Relaxed surfaces of ThLa2O4Te (P4/mmm)

Miller indices refer to the conventional cell with roughly a = 4.0 Å, c = 9.4 Å. A slab's termination, or an adsorbate's site, needn't be the most stable one. Unless it was free, the lattice is the bulk crystal's, which may come from another functional.

A (001) slab (8 La, 16 O, 4 Te and 4 Th atoms), relaxed in r2SCAN+rVV10:
32
Lattice="5.7023 0 0 0 5.7023 0 0 0 34.4421" pbc="T T F"
Te 0 0 8.078
La 2.851 0 9.9
La 0 2.851 9.9
O 1.451 1.451 11.148
O 4.251 1.451 11.148
O 1.451 4.251 11.148
O 4.251 4.251 11.148
Th 0 0 12.501
Th 2.851 2.851 12.539
O 1.417 1.417 13.892
O 4.285 1.417 13.892
O 1.417 4.285 13.892
O 4.285 4.285 13.892
La 2.851 0 15.139
La 0 2.851 15.139
Te 0 0 17.229
Te 2.851 2.851 17.213
La 2.851 0 19.303
La 0 2.851 19.303
O 1.434 1.434 20.55
O 4.268 1.434 20.55
O 1.434 4.268 20.55
O 4.268 4.268 20.55
Th 0 0 21.903
Th 2.851 2.851 21.941
O 1.4 1.4 23.294
O 4.303 1.4 23.294
O 1.4 4.303 23.294
O 4.303 4.303 23.294
La 2.851 0 24.542
La 0 2.851 24.542
Te 2.851 2.851 26.365

A (001) slab (4 La, 8 O, 2 Te and 2 Th atoms), relaxed in r2SCAN+rVV10 with the first 6 atoms held:
16
Lattice="4.0321 0 0 0 4.0321 0 0 0 32.3604" pbc="T T F"
La 2.016 2.016 13.058
Te 0 0 15.139
La 2.016 2.016 17.221
O 2.016 0 18.468
O 0 2.016 18.468
Th 0 0 19.84
La 2.016 2.016 7.819
O 2.016 0 9.01
O 0 2.016 9.01
Th 0 0 10.443
O 2.016 0 11.76
O 0 2.016 11.76
O 2.016 0 21.165
O 0 2.016 21.165
La 2.016 2.016 22.462
Te 0 0 24.55

A (102) slab (8 La, 16 O, 4 Te and 4 Th atoms), relaxed in r2SCAN+rVV10:
32
Lattice="4.0321 0 0 0 12.386 0 0 0 26.6076" pbc="T T F"
O 2.016 6.139 7.985
O 0 9.383 8.112
La 2.016 3.864 8.621
Te 0 1.015 8.661
Th 0 7.127 8.835
La 2.016 10.356 8.799
O 0 4.765 9.391
O 2.016 8.237 9.721
O 2.016 3.515 10.912
O 0 6.872 11.166
La 2.016 1.209 11.515
Te 0 10.703 11.705
Th 0 4.516 11.838
La 2.016 7.827 12.025
O 0 2.167 12.39
O 2.016 5.577 12.721
O 2.016 0.819 13.886
O 0 4.228 14.218
La 2.016 10.954 14.583
Th 0 1.879 14.77
Te 0 8.079 14.903
La 2.016 5.187 15.092
O 0 11.909 15.441
O 2.016 2.88 15.696
O 2.016 10.544 16.887
O 0 1.63 17.217
La 2.016 8.425 17.809
Th 0 11.654 17.773
Te 0 5.38 17.947
La 2.016 2.531 17.987
O 0 9.398 18.495
O 2.016 0.256 18.622

A (103) slab (20 La, 40 O, 10 Te and 10 Th atoms), relaxed in r2SCAN+rVV10:
80
Lattice="8.0642 0 0 0 15.32 0 0 0 28.0115" pbc="T T F"
Te 0 3.297 7.775
O 1.997 8.226 8.177
O 6.068 8.226 8.177
La 1.934 5.914 8.338
La 6.13 5.914 8.338
O 4.032 11.314 8.941
O 0 11.354 8.975
O 4.032 6.469 9.159
Th 4.032 8.996 9.2
O 0 6.626 9.332
Th 0 9.043 9.251
La 2.028 12.165 9.829
La 6.036 12.165 9.829
Te 4.032 15.095 10.247
O 2.027 9.888 10.311
O 6.037 9.888 10.311
O 2.026 4.95 10.449
O 6.038 4.95 10.449
Te 0 14.991 10.354
La 1.951 2.515 10.664
La 6.113 2.515 10.664
O 4.032 8.182 11.376
O 0 8.249 11.468
O 4.032 3.309 11.578
Th 4.032 5.723 11.562
Th 0 5.754 11.622
O 0 3.346 11.714
La 2.027 8.963 12.463
La 6.037 8.963 12.463
O 2.013 6.602 12.649
O 6.052 6.602 12.649
Te 0 11.826 12.749
Te 4.032 11.875 12.705
O 2.005 1.77 12.904
O 6.059 1.77 12.904
La 2.005 14.729 13.105
La 6.059 14.729 13.105
O 4.032 4.975 13.822
O 0 5.006 13.888
Th 0 2.593 14.047
Th 4.032 2.577 13.965
O 4.032 0.164 14.123
O 0 0.195 14.19
La 2.027 5.761 14.907
La 6.038 5.761 14.907
O 2.027 3.401 15.107
O 6.037 3.401 15.107
Te 0 8.615 15.306
Te 4.032 8.664 15.263
O 2.02 13.888 15.363
O 6.045 13.888 15.363
La 2.005 11.527 15.548
La 6.059 11.527 15.548
O 4.032 1.824 16.298
O 0 1.861 16.434
Th 4.032 14.737 16.39
Th 0 14.768 16.45
O 4.032 12.241 16.544
O 0 12.309 16.636
La 2.081 2.655 17.347
La 5.983 2.655 17.347
O 2.006 0.221 17.562
O 6.058 0.221 17.562
Te 4.032 5.499 17.657
O 2.005 10.602 17.701
O 6.059 10.602 17.701
Te 0 5.395 17.765
La 2.004 8.325 18.182
La 6.06 8.325 18.182
O 4.032 13.865 18.679
Th 4.032 11.447 18.76
Th 0 11.495 18.811
O 0 14.022 18.853
O 4.032 9.137 19.036
O 0 9.176 19.071
La 2.098 14.576 19.673
La 5.966 14.576 19.673
O 2.035 12.265 19.835
O 6.029 12.265 19.835
Te 4.032 1.874 20.237
